Relaxed structures from a DFT study of N2H4 adsorbed on bare W(110)

They can include metastable forms and reference structures, such as a clean host or a free molecule. Learned potentials proposed many of the starting structures, and made any amorphous part.

A slab (H4N2W64), relaxed in r2SCAN+rVV10 with the first 32 atoms held:
70
Lattice="10.9511 0 0 -3.6504 10.3248 0 0 0 24" pbc="T T F"
W 0.913 1.291 5
W 3.65 1.291 5
W 6.388 1.291 5
W 9.126 1.291 5
W 0 3.872 5
W 2.738 3.872 5
W 5.476 3.872 5
W 8.213 3.872 5
W -0.913 6.453 5
W 1.825 6.453 5
W 4.563 6.453 5
W 7.301 6.453 5
W -1.825 9.034 5
W 0.913 9.034 5
W 3.65 9.034 5
W 6.388 9.034 5
W 0 0 7.235
W 2.738 0 7.235
W 5.476 0 7.235
W 8.213 0 7.235
W -0.913 2.581 7.235
W 1.825 2.581 7.235
W 4.563 2.581 7.235
W 7.301 2.581 7.235
W -1.825 5.162 7.235
W 0.913 5.162 7.235
W 3.65 5.162 7.235
W 6.388 5.162 7.235
W -2.738 7.744 7.235
W 0 7.744 7.235
W 2.738 7.744 7.235
W 5.476 7.744 7.235
W 0.904 1.288 9.474
W 3.644 1.299 9.485
W 6.378 1.299 9.482
W 9.123 1.291 9.476
W 0.01 3.863 9.482
W 2.744 3.864 9.485
W 5.485 3.874 9.474
W 8.216 3.871 9.476
W -0.912 6.45 9.477
W 1.823 6.454 9.47
W 4.565 6.457 9.474
W 7.302 6.454 9.48
W -1.827 9.03 9.474
W 0.915 9.033 9.47
W 3.65 9.037 9.477
W 6.387 9.034 9.48
W 8.207 0.003 11.644
W -0.908 2.577 11.644
W 7.296 2.586 11.644
W -1.819 5.159 11.643
W 0.93 5.175 11.642
W 3.662 5.209 11.6
W 6.394 5.175 11.64
W 0.005 7.735 11.644
W 2.732 7.752 11.644
W -0.925 10.278 11.6
W 1.808 10.312 11.642
W 7.295 10.312 11.64
W 1.798 2.598 11.72
W 4.59 2.564 11.72
W 5.48 7.749 11.652
W 8.209 7.738 11.652
N 2.478 2.427 13.888
N 3.909 2.735 13.889
H 2.369 1.455 14.177
H 4.016 3.706 14.179
H 1.982 3.025 14.549
H 4.404 2.136 14.55

A slab (H4N2W64), relaxed in r2SCAN+rVV10 with the first 32 atoms held:
70
Lattice="10.9511 0 0 -3.6504 10.3248 0 0 0 24" pbc="T T F"
W 0.913 1.291 5
W 3.65 1.291 5
W 6.388 1.291 5
W 9.126 1.291 5
W 0 3.872 5
W 2.738 3.872 5
W 5.476 3.872 5
W 8.213 3.872 5
W -0.913 6.453 5
W 1.825 6.453 5
W 4.563 6.453 5
W 7.301 6.453 5
W -1.825 9.034 5
W 0.913 9.034 5
W 3.65 9.034 5
W 6.388 9.034 5
W 0 0 7.235
W 2.738 0 7.235
W 5.476 0 7.235
W 8.213 0 7.235
W -0.913 2.581 7.235
W 1.825 2.581 7.235
W 4.563 2.581 7.235
W 7.301 2.581 7.235
W -1.825 5.162 7.235
W 0.913 5.162 7.235
W 3.65 5.162 7.235
W 6.388 5.162 7.235
W -2.738 7.744 7.235
W 0 7.744 7.235
W 2.738 7.744 7.235
W 5.476 7.744 7.235
W 0.912 1.29 9.48
W 3.649 1.286 9.474
W 6.39 1.29 9.47
W 9.126 1.294 9.477
W -0.003 3.872 9.476
W 2.729 3.87 9.474
W 5.469 3.88 9.485
W 8.204 3.88 9.482
W 1.835 6.444 9.482
W 4.569 6.445 9.485
W -0.91 6.452 9.476
W 7.31 6.455 9.474
W -1.824 9.035 9.48
W 0.913 9.031 9.477
W 3.648 9.035 9.47
W 6.39 9.038 9.474
W 8.208 0.009 11.644
W 4.551 2.534 11.601
W 1.819 2.569 11.64
W 7.283 2.568 11.642
W 10.033 2.585 11.643
W 0.917 5.158 11.644
W 9.121 5.167 11.644
W 0.006 7.74 11.643
W -2.732 7.756 11.64
W 2.755 7.756 11.642
W 5.487 7.79 11.601
W 1.831 10.316 11.644
W 0.004 0.005 11.652
W 6.416 5.146 11.72
W 3.623 5.179 11.72
W -0.917 10.32 11.652
N 4.304 5.004 13.887
N 5.734 5.319 13.887
H 4.203 4.03 14.17
H 5.836 6.292 14.172
H 6.232 4.726 14.552
H 3.806 5.595 14.552

A slab (H4N2W64), relaxed in r2SCAN+rVV10 with the first 32 atoms held:
70
Lattice="10.9511 0 0 -3.6504 10.3248 0 0 0 24" pbc="T T F"
W 0.913 1.291 5
W 3.65 1.291 5
W 6.388 1.291 5
W 9.126 1.291 5
W 0 3.872 5
W 2.738 3.872 5
W 5.476 3.872 5
W 8.213 3.872 5
W -0.913 6.453 5
W 1.825 6.453 5
W 4.563 6.453 5
W 7.301 6.453 5
W -1.825 9.034 5
W 0.913 9.034 5
W 3.65 9.034 5
W 6.388 9.034 5
W 0 0 7.235
W 2.738 0 7.235
W 5.476 0 7.235
W 8.213 0 7.235
W -0.913 2.581 7.235
W 1.825 2.581 7.235
W 4.563 2.581 7.235
W 7.301 2.581 7.235
W -1.825 5.162 7.235
W 0.913 5.162 7.235
W 3.65 5.162 7.235
W 6.388 5.162 7.235
W -2.738 7.744 7.235
W 0 7.744 7.235
W 2.738 7.744 7.235
W 5.476 7.744 7.235
W 0.909 1.288 9.474
W 3.651 1.281 9.474
W 6.377 1.297 9.482
W 9.123 1.29 9.477
W -0.002 3.873 9.47
W 2.747 3.868 9.485
W 5.466 3.875 9.485
W 8.215 3.87 9.47
W 1.837 6.447 9.482
W -0.909 6.454 9.477
W 4.562 6.462 9.474
W 7.304 6.456 9.474
W -1.825 9.033 9.48
W 0.914 9.032 9.476
W 3.649 9.037 9.476
W 6.388 9.035 9.48
W 5.47 0.003 11.644
W 8.208 0.004 11.643
W 1.785 2.554 11.601
W 7.307 2.602 11.642
W 10.028 2.583 11.644
W 0.906 5.141 11.642
W -1.815 5.16 11.644
W 6.428 5.189 11.601
W 0.005 7.739 11.643
W 2.744 7.741 11.644
W 5.485 7.753 11.64
W -0.922 10.315 11.64
W 4.588 2.561 11.72
W 3.626 5.183 11.72
W -2.734 7.749 11.652
W 7.297 10.319 11.652
N 4.201 3.146 13.887
N 4.012 4.598 13.887
H 3.322 2.719 14.179
H 4.891 5.025 14.179
H 4.932 2.88 14.547
H 3.281 4.864 14.547

A slab (H4N2W64), relaxed in r2SCAN+rVV10 with the first 32 atoms held:
70
Lattice="10.9511 0 0 -3.6504 10.3248 0 0 0 24" pbc="T T F"
W 0.913 1.291 5
W 3.65 1.291 5
W 6.388 1.291 5
W 9.126 1.291 5
W 0 3.872 5
W 2.738 3.872 5
W 5.476 3.872 5
W 8.213 3.872 5
W -0.913 6.453 5
W 1.825 6.453 5
W 4.563 6.453 5
W 7.301 6.453 5
W -1.825 9.034 5
W 0.913 9.034 5
W 3.65 9.034 5
W 6.388 9.034 5
W 0 0 7.235
W 2.738 0 7.235
W 5.476 0 7.235
W 8.213 0 7.235
W -0.913 2.581 7.235
W 1.825 2.581 7.235
W 4.563 2.581 7.235
W 7.301 2.581 7.235
W -1.825 5.162 7.235
W 0.913 5.162 7.235
W 3.65 5.162 7.235
W 6.388 5.162 7.235
W -2.738 7.744 7.235
W 0 7.744 7.235
W 2.738 7.744 7.235
W 5.476 7.744 7.235
W 0.909 1.289 9.475
W 3.649 1.287 9.474
W 6.375 1.3 9.485
W 9.124 1.289 9.476
W 0.001 3.873 9.474
W 2.751 3.862 9.484
W 5.477 3.873 9.473
W 8.216 3.872 9.474
W -0.911 6.452 9.479
W 1.826 6.451 9.476
W 4.562 6.456 9.476
W 7.302 6.454 9.477
W -1.826 9.034 9.478
W 0.913 9.032 9.475
W 3.65 9.036 9.476
W 6.387 9.034 9.48
W 8.208 0.003 11.645
W 10.947 -0.001 11.644
W 1.808 2.569 11.62
W 7.312 2.593 11.627
W 10.036 2.582 11.643
W -1.821 5.162 11.642
W 0.916 5.157 11.645
W 3.652 5.178 11.63
W 6.399 5.174 11.624
W -2.737 7.744 11.647
W 0.002 7.741 11.643
W 2.737 7.744 11.643
W 5.475 7.746 11.644
W -0.92 10.316 11.633
W 1.819 10.314 11.63
W 4.563 2.578 11.77
N 4.5 2.651 14.023
H 3.866 1.93 14.362
H 5.415 2.391 14.384
H 3.211 4.127 14.357
H 4.759 4.591 14.369
N 4.128 3.873 14.735

A slab (H4N2W64), relaxed in rev-vdW-DF2 with the first 32 atoms held:
70
Lattice="10.9873 0 0 -3.6624 10.3589 0 0 0 24.0792" pbc="T T F"
W 0.916 1.295 5.016
W 3.662 1.295 5.016
W 6.409 1.295 5.016
W 9.156 1.295 5.016
W 0 3.885 5.016
W 2.747 3.885 5.016
W 5.494 3.885 5.016
W 8.24 3.885 5.016
W -0.916 6.474 5.016
W 1.831 6.474 5.016
W 4.578 6.474 5.016
W 7.325 6.474 5.016
W -1.831 9.064 5.016
W 0.916 9.064 5.016
W 3.662 9.064 5.016
W 6.409 9.064 5.016
W 0 0 7.259
W 2.747 0 7.259
W 5.494 0 7.259
W 8.24 0 7.259
W -0.916 2.59 7.259
W 1.831 2.59 7.259
W 4.578 2.59 7.259
W 7.325 2.59 7.259
W -1.831 5.179 7.259
W 0.916 5.179 7.259
W 3.662 5.179 7.259
W 6.409 5.179 7.259
W -2.747 7.77 7.259
W 0 7.77 7.259
W 2.747 7.77 7.259
W 5.494 7.77 7.259
W 0.907 1.292 9.502
W 3.656 1.303 9.511
W 6.399 1.304 9.509
W 9.153 1.295 9.503
W 0.011 3.876 9.509
W 2.754 3.876 9.511
W 5.503 3.887 9.502
W 8.244 3.884 9.503
W -0.915 6.471 9.503
W 1.83 6.475 9.497
W 4.58 6.479 9.5
W 7.325 6.474 9.507
W -1.834 9.059 9.5
W 0.917 9.063 9.497
W 3.662 9.067 9.503
W 6.409 9.064 9.507
W 3.677 5.228 11.634
W -0.93 10.31 11.634
W 8.234 0.004 11.675
W -0.912 2.584 11.678
W 1.801 2.61 11.745
W 4.608 2.569 11.745
W 7.321 2.595 11.678
W -1.825 5.175 11.675
W 0.932 5.193 11.675
W 6.415 5.193 11.675
W 0.005 7.759 11.676
W 2.741 7.779 11.676
W 5.497 7.775 11.684
W 8.237 7.763 11.684
W 1.814 10.345 11.675
W 7.319 10.345 11.675
N 2.484 2.437 13.917
N 3.925 2.742 13.916
H 2.375 1.451 14.195
H 4.034 3.728 14.195
H 4.423 2.146 14.594
H 1.987 3.033 14.595

A slab (H4N2W64), relaxed in vdW-DF2 with the first 32 atoms held:
70
Lattice="11.2424 0 0 -3.7475 10.5994 0 0 0 24.6384" pbc="T T F"
W 0.937 1.325 5.133
W 3.747 1.325 5.133
W 6.558 1.325 5.133
W 9.369 1.325 5.133
W 0 3.975 5.133
W 2.811 3.975 5.133
W 5.622 3.975 5.133
W 8.431 3.975 5.133
W -0.937 6.625 5.133
W 1.873 6.625 5.133
W 4.684 6.625 5.133
W 7.495 6.625 5.133
W -1.874 9.274 5.133
W 0.937 9.274 5.133
W 3.747 9.274 5.133
W 6.558 9.274 5.133
W 0 0 7.427
W 2.811 0 7.427
W 5.622 0 7.427
W 8.431 0 7.427
W -0.937 2.65 7.427
W 1.873 2.65 7.427
W 4.684 2.65 7.427
W 7.495 2.65 7.427
W -1.874 5.299 7.427
W 0.937 5.299 7.427
W 3.747 5.299 7.427
W 6.558 5.299 7.427
W -2.811 7.95 7.427
W 0 7.95 7.427
W 2.811 7.95 7.427
W 5.622 7.95 7.427
W 0.928 1.324 9.727
W 3.741 1.334 9.739
W 6.546 1.334 9.734
W 9.365 1.326 9.727
W 0.012 3.965 9.734
W 2.817 3.965 9.739
W 5.63 3.976 9.727
W 8.435 3.974 9.727
W -0.937 6.622 9.727
W 1.871 6.626 9.72
W 4.686 6.629 9.724
W 7.495 6.625 9.732
W -1.876 9.27 9.724
W 0.939 9.273 9.72
W 3.747 9.278 9.727
W 6.558 9.275 9.732
W 0.954 5.314 11.95
W 6.565 5.317 11.949
W 3.765 5.355 11.908
W -0.954 10.544 11.908
W 1.856 10.585 11.95
W 7.488 10.582 11.949
W 8.424 0.005 11.95
W -0.933 2.643 11.953
W 4.723 2.628 12.023
W 1.835 2.671 12.023
W 7.491 2.656 11.953
W -1.866 5.295 11.95
W 0.005 7.938 11.95
W 8.427 7.943 11.96
W 2.805 7.96 11.95
W 5.626 7.956 11.96
N 2.538 2.5 14.281
N 4.019 2.799 14.282
H 2.431 1.531 14.594
H 4.124 3.767 14.596
H 4.491 2.191 14.958
H 2.064 3.107 14.957

A slab (H4N2W64), relaxed in RPBE with the first 32 atoms held:
70
Lattice="11.0749 0 0 -3.6916 10.4415 0 0 0 24.2712" pbc="T T F"
W 0.923 1.306 5.057
W 3.691 1.306 5.057
W 6.46 1.306 5.057
W 9.229 1.306 5.057
W 0 3.916 5.057
W 2.769 3.916 5.057
W 5.538 3.916 5.057
W 8.306 3.916 5.057
W -0.923 6.526 5.057
W 1.846 6.526 5.057
W 4.615 6.526 5.057
W 7.383 6.526 5.057
W -1.846 9.136 5.057
W 0.923 9.136 5.057
W 3.691 9.136 5.057
W 6.46 9.136 5.057
W 0 0 7.317
W 2.769 0 7.317
W 5.538 0 7.317
W 8.306 0 7.317
W -0.923 2.61 7.317
W 1.846 2.61 7.317
W 4.615 2.61 7.317
W 7.384 2.61 7.317
W -1.846 5.22 7.317
W 0.923 5.22 7.317
W 3.691 5.22 7.317
W 6.46 5.22 7.317
W -2.769 7.831 7.317
W 0 7.831 7.317
W 2.769 7.831 7.317
W 5.538 7.831 7.317
W 0.914 1.303 9.581
W 3.685 1.314 9.592
W 6.449 1.314 9.59
W 9.226 1.306 9.582
W 0.011 3.906 9.59
W 2.775 3.907 9.592
W 5.546 3.917 9.581
W 8.309 3.915 9.582
W -0.922 6.522 9.582
W 1.844 6.527 9.575
W 4.617 6.531 9.578
W 7.384 6.526 9.586
W -1.848 9.131 9.578
W 0.925 9.135 9.575
W 3.691 9.14 9.582
W 6.46 9.136 9.586
W 3.706 5.271 11.725
W -0.938 10.392 11.725
W 8.3 0.004 11.768
W -0.92 2.605 11.77
W 1.817 2.629 11.847
W 4.643 2.592 11.847
W 7.38 2.615 11.77
W -1.84 5.217 11.768
W 0.94 5.234 11.767
W 6.467 5.234 11.766
W 0.005 7.821 11.768
W 2.764 7.841 11.768
W 5.541 7.837 11.775
W 8.302 7.825 11.775
W 1.828 10.428 11.767
W 7.377 10.428 11.766
N 2.508 2.454 14.065
N 3.953 2.767 14.065
H 2.409 1.468 14.331
H 4.051 3.753 14.332
H 4.446 2.189 14.757
H 2.014 3.031 14.757
